Relaxed structures from a DFT study of gaseous V(SH)2; name: bis(sulfanyl)vanadium

They can include metastable forms and fragments. An ion may have rearranged or come apart. Learned potentials proposed many of the starting structures.

The neutral form of V(SH)2 (2 H, 2 S and 1 V atoms, quartet), relaxed in ωB97X-D3(BJ):
5
pbc="F F F"
V -0.04 0.022 -0.059
S -1.018 -2.072 -0.05
H -0.094 -2.61 -0.864
S 1.034 2.064 0.072
H 0.118 2.597 0.901

The cation of V(SH)2 (2 H, 2 S and 1 V atoms, charge +1, triplet), relaxed in ωB97X-D3(BJ):
5
pbc="F F F"
V -0.714 0.335 -0.802
S -0.86 -1.594 0.194
H 0.217 -2.147 -0.397
S 0.945 1.555 -0.099
H 0.412 1.851 1.104

The anion of V(SH)2 (2 H, 2 S and 1 V atoms, charge -1, quintet), relaxed in ωB97X-D3(BJ):
5
pbc="F F F"
V -0.002 -0.002 0.003
S 0.042 -2.185 -0.983
H -0.971 -1.991 -1.844
S -0.042 2.185 0.982
H 0.974 1.993 1.841
